Relaxed structures from a DFT study of an O vacancy near the interface of HfO2/SiO2 on Si(110)

They can include metastable forms and reference structures, such as a clean host or a free molecule. Learned potentials proposed many of the starting structures, and made any amorphous part.

A periodic cell (H8Hf68O259Si244, charge +1, net moment 1 μB), relaxed in HSE06:
579
Lattice="10.8885 11.549 0 -10.8885 11.549 0 -0.6497 0.8591 35.8661" pbc="T T T"
Si 2.401 5.859 0.182
Si 2.398 17.407 0.169
Si -2.868 5.998 0.308
Si 1.171 7.908 0.333
Si -4.169 7.976 0.276
Si 6.717 7.977 0.273
Si -8.346 9.858 0.254
Si 2.539 9.861 0.263
Si -2.978 10.039 0.344
Si 7.907 10.041 0.341
Si -2.869 17.547 0.303
Si 1.171 19.458 0.326
Si -4.12 15.508 0.36
Si 6.768 15.512 0.371
Si -4.381 11.93 0.527
Si 6.504 11.934 0.526
Si -2.773 13.597 0.521
Si 8.114 13.599 0.523
Si -8.297 13.686 0.484
Si 2.587 13.688 0.485
Si 1.113 15.496 0.55
Si 1.117 3.944 0.552
Si -9.652 11.775 0.563
Si 1.232 11.777 0.565
Si 3.936 5.964 2.085
Si 3.932 17.514 2.08
Si -5.576 7.909 2.193
Si 5.312 7.91 2.192
Si -6.993 9.799 2.225
Si 3.893 9.799 2.232
Si -1.544 5.981 2.292
Si -0.163 7.918 2.299
Si -1.553 9.856 2.276
Si -5.528 15.617 2.281
Si 5.355 15.618 2.285
Si -1.546 17.53 2.29
Si -0.163 19.467 2.293
Si -1.554 21.405 2.271
Si -1.441 2.1 2.423
Si -5.698 11.754 2.406
Si 5.186 11.755 2.404
Si -1.442 13.65 2.426
Si -6.946 13.727 2.385
Si 3.937 13.727 2.389
Si -0.115 0.171 2.454
Si -0.187 4.059 2.456
Si -0.117 11.722 2.459
Si -0.187 15.609 2.457
Si 2.603 5.989 4.115
Si 2.602 17.539 4.113
Si -2.874 5.998 4.221
Si -4.261 7.896 4.169
Si 1.201 7.893 4.218
Si 6.628 7.896 4.166
Si -8.308 9.796 4.202
Si -2.884 9.81 4.217
Si 2.579 9.796 4.209
Si 8.004 9.811 4.211
Si -4.236 11.736 4.245
Si 6.649 11.736 4.242
Si -4.216 15.623 4.231
Si 6.668 15.623 4.233
Si -2.871 17.548 4.223
Si 1.201 19.443 4.213
Si 1.22 4.091 4.309
Si -9.628 11.736 4.303
Si 1.257 11.735 4.312
Si -8.334 13.709 4.271
Si -2.893 13.671 4.265
Si 2.551 13.708 4.278
Si 7.992 13.67 4.257
Si 1.219 15.641 4.313
Si -1.515 5.99 6.143
Si 3.931 5.981 6.091
Si -5.595 7.894 6.104
Si 5.294 7.893 6.099
Si -6.937 9.816 6.129
Si -1.514 9.811 6.148
Si 3.949 9.815 6.136
Si 5.292 11.75 6.149
Si -5.585 15.615 6.138
Si 5.296 15.613 6.138
Si -1.512 17.54 6.148
Si 3.928 17.531 6.091
Si -1.513 21.361 6.139
Si -0.152 0.195 6.156
Si -1.507 2.131 6.169
Si -0.153 4.069 6.218
Si -0.134 7.895 6.159
Si -0.154 11.743 6.17
Si -5.593 11.751 6.15
Si -6.936 13.689 6.153
Si -1.506 13.68 6.183
Si 3.947 13.686 6.163
Si -0.151 15.619 6.225
Si -0.132 19.446 6.157
Si -2.886 5.988 8.043
Si -4.261 7.895 8.034
Si 6.631 7.89 8.026
Si -9.638 11.748 8.019
Si 1.242 11.745 8.042
Si 1.229 4.056 8.132
Si 2.598 5.968 8.059
Si 1.248 7.906 8.069
Si -8.283 9.828 8.068
Si -2.893 9.812 8.069
Si 2.599 9.825 8.076
Si 7.993 9.809 8.056
Si -4.233 11.757 8.064
Si 6.65 11.753 8.063
Si -8.293 13.686 8.068
Si -2.866 13.683 8.114
Si 2.587 13.683 8.08
Si 8.015 13.682 8.093
Si -4.226 15.606 8.062
Si 1.226 15.604 8.144
Si 6.654 15.604 8.061
Si -2.874 17.536 8.056
Si 2.596 17.517 8.062
Si 1.251 19.457 8.066
Si -1.458 6.01 9.902
Si 5.265 7.888 9.941
Si -0.168 11.733 9.887
Si -1.443 17.552 9.922
Si -0.169 23.277 9.851
Si -1.452 2.129 9.985
Si 3.94 5.933 10.019
Si -5.624 7.891 9.955
Si -0.117 7.925 9.977
Si -6.951 9.834 10.033
Si -1.516 9.82 9.983
Si 3.923 9.824 10.044
Si -5.589 11.756 9.978
Si 5.276 11.751 9.969
Si -6.961 13.691 10.007
Si -1.46 13.676 10.026
Si 3.911 13.687 10.025
Si -5.546 15.583 10.008
Si 5.325 15.58 10.003
Si 3.936 17.484 10.022
Si -0.104 19.472 9.982
Si -1.51 21.364 9.96
Si -0.142 4.086 10.059
Si -0.132 15.62 10.083
Si -9.732 11.73 11.725
Si -2.787 6.019 11.789
Si -4.186 7.89 11.794
Si 6.717 7.878 11.766
Si 1.14 11.732 11.78
Si 6.692 11.768 11.827
Si -8.5 13.721 11.815
Si -3.983 15.574 11.804
Si 6.883 15.584 11.793
Si -2.762 17.561 11.819
Si 1.253 7.874 11.896
Si -2.836 9.817 11.945
Si 8.042 9.823 11.907
Si -4.186 11.772 11.853
Si 8.12 13.606 11.924
Si 2.411 13.704 11.873
Si 1.287 19.428 11.891
Si 2.573 5.959 11.971
Si 2.532 9.847 11.988
Si -8.322 9.855 11.982
Si -2.738 13.601 12.002
Si 2.574 17.491 11.977
Si 1.067 4.081 12.1
Si 1.073 15.612 12.134
Si -7.028 13.901 13.546
Si -5.494 15.665 13.496
Si 5.41 15.666 13.522
Si -5.694 12.008 13.604
Si 5.217 11.971 13.608
Si 3.899 13.888 13.61
Si -5.497 8.024 13.707
Si 5.4 8.05 13.662
Si -0.106 11.655 13.737
Si -0.102 23.232 13.664
Si -1.59 5.995 13.786
Si 4.106 6.029 13.775
Si -0.046 7.771 13.825
Si -6.764 9.957 13.787
Si 4.109 9.95 13.763
Si -1.551 17.555 13.821
Si 4.097 17.565 13.784
Si -0.03 19.362 13.802
Si -1.384 21.229 13.785
Si -1.401 9.656 13.861
Si -1.626 1.9 14.013
Si -0.439 3.985 14.079
Si -1.607 13.428 14.138
Si -0.404 15.535 14.149
O -9.627 11.764 14.646
O 1.243 11.662 14.735
H -4.97 12.321 14.84
H -2.58 6.167 14.885
O 6.407 8.478 14.891
H 5.966 12.083 14.872
H -2.536 17.76 14.92
O -4.534 8.327 15.003
O -7.603 14.339 15.065
O 3.337 14.328 15.127
O 0.869 7.775 15.225
O -5.256 15.508 15.168
O 5.664 15.528 15.194
O 0.832 19.528 15.227
O 3.513 5.489 15.251
O -2.142 9.318 15.302
O 8.276 13.074 15.344
O 3.52 17.028 15.266
O -2.062 20.888 15.264
O -7.005 9.79 15.421
O 3.987 9.831 15.418
O -2.565 13.019 15.446
O 0.166 4.162 15.632
O 0.282 15.778 15.66
Si -6.79 15.585 15.776
Si 4.134 15.599 15.825
Si 7.366 9.21 15.941
Si -3.623 9.249 15.959
O -4.029 10.821 16.09
Si -9.607 11.609 16.237
O 7.096 10.781 16.347
Si 1.242 11.415 16.319
Si 1.039 8.52 16.64
O 0.447 10.028 16.574
Si 7.653 12.266 16.595
Si 0.91 20.288 16.641
O 0.392 21.837 16.569
Si -3.207 12.113 16.652
O 0.568 1.349 16.867
Si 3.533 9.921 16.946
Si -7.423 10.014 16.945
O -8.178 11.459 16.946
O 2.683 11.299 17.025
O 0.481 12.623 17
Si -0.332 4.345 17.14
O 2.575 8.621 17.144
Si -0.116 16.01 17.195
O 2.412 20.355 17.236
O -1.519 5.434 17.318
O -3.665 19.889 17.271
O -3.727 8.573 17.406
O -6.856 15.464 17.364
O 4.066 15.498 17.411
O -1.472 16.885 17.383
O 6.576 13.011 17.534
O 9.002 12.072 17.649
O -4.228 12.97 17.595
O -2.068 11.541 17.656
O -0.032 19.602 17.732
O -1.04 3.031 17.789
O 0.231 7.796 17.811
Si -0.573 1.531 17.956
O -0.468 14.661 18.002
O 1.06 16.756 18.022
O 0.891 4.765 18.095
O -6.345 10.051 18.147
O 4.612 9.967 18.159
Si 0.477 13.424 18.376
Si -2.27 5.792 18.683
O -3.86 5.923 18.653
O -3.801 17.331 18.698
Si -2.204 17.223 18.759
O 1.932 13.833 18.971
O -1.895 7.36 19.086
Si 6.499 13.36 19.14
Hf -4.021 19.399 19.128
Hf -4.037 7.988 19.235
Si -4.24 13.342 19.178
O -1.897 18.816 19.174
Si -0.335 7.828 19.3
Hf 3.639 15.281 19.309
Hf -6.985 15.427 19.295
Si -0.413 19.513 19.281
O -0.16 0.961 19.408
O -3.478 14.718 19.429
O 7.306 14.708 19.375
Hf -1.715 11.001 19.5
Hf 9.014 10.961 19.528
O -0.098 12.527 19.632
Si 1.227 17.049 19.627
Si 1.111 5.171 19.662
O -6.111 8.021 19.701
Si -6.577 9.625 19.722
O 7.696 9.559 19.693
O 4.981 13.624 19.725
O 2.687 5.386 19.772
O 4.86 7.997 19.761
Si 4.374 9.608 19.754
O -5.761 13.628 19.752
O 2.808 17.147 19.846
O -0.394 9.273 20.036
O -3.083 9.577 20.006
O 7.241 12.143 19.967
O -3.494 12.158 20.049
O 0.553 18.473 20.029
O -0.524 20.946 20.012
O -1.915 5.022 20.066
O 0.405 6.606 20.069
O -8.071 9.926 20.193
O 2.857 9.873 20.196
O -1.827 16.495 20.153
O 4.985 16.396 20.41
O -8.058 14.239 20.491
O 0.602 15.826 20.474
O -5.828 16.49 20.513
O 0.454 4.023 20.604
Hf -3.942 4.615 20.671
O -5.508 10.228 20.764
O 5.366 10.258 20.835
Hf -3.847 16.109 20.799
O -4.232 6.771 21.018
Hf 1.56 13.086 21.047
O -4.092 18.3 21.041
Hf -9.643 13.011 21.094
O 2.961 14.563 21.101
O 9.071 11.246 21.432
Hf 4.389 18.217 21.369
Hf 4.625 6.789 21.549
O -1.732 11.173 21.523
Hf -3.869 10.906 21.796
O 3.108 12.115 21.803
Hf -6.51 13.595 21.835
Hf 6.97 11.023 21.864
O -7.925 12.108 21.902
Hf -0.853 4.837 21.981
O -10.257 11.163 21.992
O 0.744 11.284 22.036
Hf 4.51 13.721 22
O 6.269 14.712 22.031
Hf -0.741 15.97 21.97
O 2.972 19.518 21.992
O -1.405 7.31 22.145
O 3.194 8.063 22.108
O -4.632 14.655 22.067
Hf -8.471 10.043 22.172
Hf 2.501 10.086 22.171
O -1.252 19.116 22.221
Hf -0.911 9.325 22.26
Hf -0.883 21.089 22.354
O -2.949 5.045 22.492
O -2.73 16.566 22.526
O 7.789 9.27 22.566
O -5.397 12.091 22.586
O -3.047 9.206 22.74
O 5.471 12.081 22.706
O 0.87 13.869 22.747
O 3.457 5.641 22.771
O -1.609 14.271 22.753
O 3.35 17.135 22.766
Hf -3.049 18.708 22.808
O 1.028 2.225 22.878
O 0.631 5.605 22.905
Hf -3.266 7.115 22.861
O 0.963 8.779 22.889
O 0.45 17.05 22.98
O -1.415 3.177 23.051
O -5.368 7.402 23.096
O 0.936 20.404 23.098
Hf -0.871 1.073 23.163
O 5.703 7.43 23.168
Hf -0.782 12.348 23.19
O 7.957 12.677 23.161
Hf 1.695 18.527 23.43
Hf 1.832 7.023 23.462
O -2.9 12.232 23.525
O -7.206 14.486 23.57
Hf -3.472 14.333 23.712
O 3.705 14.483 23.735
Hf 7.474 14.614 23.71
O -7.208 10.015 23.78
O 3.757 10.058 23.825
O -1.017 10.459 23.904
O -1.281 22.243 23.925
O -4.943 16.176 24.442
O -4.728 10.124 24.53
Hf -6.062 11.681 24.53
O 5.932 16.224 24.465
Hf -6.896 16.369 24.493
Hf 3.963 16.445 24.528
Hf -6.1 8.491 24.622
Hf 4.876 8.521 24.649
O 6.292 10.172 24.622
Hf 4.908 11.722 24.637
Hf -9.063 13.882 24.732
Hf 1.855 13.89 24.717
O -2.593 6.589 24.751
O -4.874 13.337 24.835
O -2.578 18.223 24.761
O 3.25 18.636 24.806
O 3.369 7.121 24.855
O 0.187 12.714 24.941
O 6.102 13.388 24.857
O 0.093 1.266 25.004
O -7.851 12.371 25.232
O 2.086 4.304 25.255
O 0.703 6.807 25.337
Hf -2.708 10.46 25.267
O 3.08 12.383 25.261
O 2.054 15.85 25.267
O 0.641 18.308 25.353
Hf 8.213 10.415 25.525
O -3.005 14.979 25.597
O -3.001 3.532 25.681
O -1.405 9.055 25.877
O -5.089 7.083 25.981
Hf -3.768 16.933 25.994
O -5.015 18.613 26.011
O -1.22 20.679 25.957
Hf -3.799 5.43 26.07
Hf -1.116 7.23 26.1
Hf -1.122 18.797 26.124
O -2.004 11.989 26.238
O 8.78 12.06 26.342
O -6.445 9.22 26.579
O 4.515 9.219 26.595
O -5.793 11.768 26.594
O 3.894 5.393 26.651
O 5.168 11.778 26.677
O 3.86 16.972 26.663
Hf 1.751 5.678 26.802
Hf -4.492 13.84 26.758
Hf 6.452 13.885 26.783
Hf 1.723 17.232 26.816
O -9.349 13.62 26.896
O 1.547 13.618 26.856
O -3.611 9.957 26.996
Hf -11.073 12.135 26.991
Hf -0.158 12.067 26.971
O 7.334 9.831 27.215
O -6.51 14.088 27.236
O 4.397 14.1 27.25
O 1.69 10.836 27.342
O -9.251 10.861 27.341
O -2.343 17.62 27.323
O -2.356 6.129 27.355
Hf -7.726 12.347 27.405
Hf 3.19 12.37 27.426
O -4.657 15.763 27.422
Hf 4.451 7.32 27.452
Hf -6.479 7.354 27.47
O 6.205 15.804 27.474
O 0.121 4.72 27.567
O 2.43 7.539 27.6
O 0.098 16.238 27.564
O 2.389 19.109 27.599
Hf -5.236 10.246 27.893
O -0.164 7.446 27.964
Hf 5.643 10.224 27.98
O -0.187 18.966 27.992
Hf 1.101 9.037 28.269
Hf 1.037 20.608 28.256
O -0.524 1.824 28.414
O -0.544 10.463 28.428
O -4.08 12.956 28.448
O -0.513 13.319 28.38
Hf -6.509 15.735 28.424
Hf 4.353 15.742 28.44
O -0.587 22.05 28.439
O 2.434 4.539 28.464
O 6.821 13.044 28.509
O 2.405 16.087 28.463
Hf 0.99 3.053 28.702
Hf 0.964 14.591 28.669
O -5.563 8.522 28.907
Hf -1.149 5.685 29
O 5.252 8.51 28.952
O -6.685 11.43 29
O 4.206 11.44 29.044
Hf -1.168 17.212 28.999
O -5.974 17.605 29.02
O 4.856 17.63 29.038
O -8.332 13.372 29.274
O 2.559 13.388 29.259
O -2.651 4.609 29.732
O -2.683 16.158 29.738
Si -1.342 10.643 29.841
O -2.846 11.211 29.758
O 8.008 11.235 29.807
Si -1.377 22.205 29.858
Si -3.607 12.625 29.954
Si 7.274 12.665 30.002
O 1.7 20.529 30.048
O 0.166 4.356 30.136
O 1.75 8.962 30.066
O 0.139 15.87 30.123
O -6.239 14.83 30.318
O 4.63 14.866 30.336
O -1.494 9.174 30.403
O -1.526 20.72 30.382
Hf 5.354 7.225 30.636
Hf -5.534 7.258 30.622
Hf -6.837 12.68 30.577
Hf 4.043 12.715 30.603
O -2.607 13.715 30.567
O 8.292 13.729 30.629
O -1.199 6.729 30.67
O -1.209 18.269 30.666
O -0.429 11.547 30.815
O -0.446 23.087 30.833
O -4.909 12.425 30.871
O 5.964 12.469 30.914
O -3.668 7.675 30.969
O -3.677 19.208 30.973
Si -2.74 3.729 31.074
Si -2.753 15.251 31.062
Si -2.1 7.935 31.22
Si -2.108 19.478 31.213
O -6.933 8.408 31.334
O 3.982 8.375 31.399
Si 2.39 8.483 31.493
Si 2.364 20.045 31.463
O 0.422 2.332 31.639
Si 0.032 3.91 31.708
O 0.435 13.869 31.659
Si 0.024 15.441 31.702
Si -5.714 15.576 31.717
Si 5.174 15.618 31.726
O -6.032 17.132 31.694
O 4.863 17.176 31.706
O 1.774 7.044 31.902
O -4.124 15.393 31.887
O 6.767 15.442 31.879
O 1.77 18.599 31.885
O -1.522 4.069 32.108
O -7.611 11.772 32.123
O 3.263 11.796 32.14
Si -0.22 12.449 32.123
Si -11.11 12.461 32.123
O -1.533 15.581 32.098
O 1.069 16.227 32.642
O 1.972 21.063 32.641
O 1.081 4.671 32.664
O 1.992 9.511 32.657
O -1.948 8.318 32.783
O -6.488 14.662 32.829
O 4.407 14.692 32.835
O -1.949 19.873 32.773
O -1.61 12.65 32.919
O 9.284 12.659 32.929
Si -8.623 11.02 33.133
Si 2.264 11.021 33.146
O -10.036 11.788 33.102
O 0.836 11.762 33.109
Si 1.274 6.207 33.18
Si 1.266 17.761 33.162
O -0.192 6.635 33.669
O -0.198 18.188 33.655
Si -1.323 7.678 34.104
Si -1.326 19.234 34.095
O 2.261 6.422 34.467
Si -1.918 12.697 34.501
Si 8.971 12.702 34.507
Si -6.532 14.615 34.459
Si 4.356 14.629 34.464
O 2.253 17.971 34.452
O -8.157 10.921 34.693
O 2.731 10.931 34.705
O -2.464 6.875 34.914
H -5.718 8.801 34.949
H 5.167 8.802 34.947
O -2.702 11.332 34.904
O 8.184 11.337 34.904
O -2.732 14.038 34.926
O 8.156 14.043 34.929
O -8.07 14.625 34.947
O 2.817 14.631 34.949
O -2.465 18.432 34.908
O -0.638 8.83 35.012
O -5.847 13.248 35.01
O 5.042 13.259 35.008
O -5.763 15.96 34.959
O 5.121 15.973 34.97
O -0.637 20.383 35.003
O -0.499 1.255 35.231
O -0.499 12.802 35.226
H -0.476 4.628 35.28
H -0.482 16.177 35.28
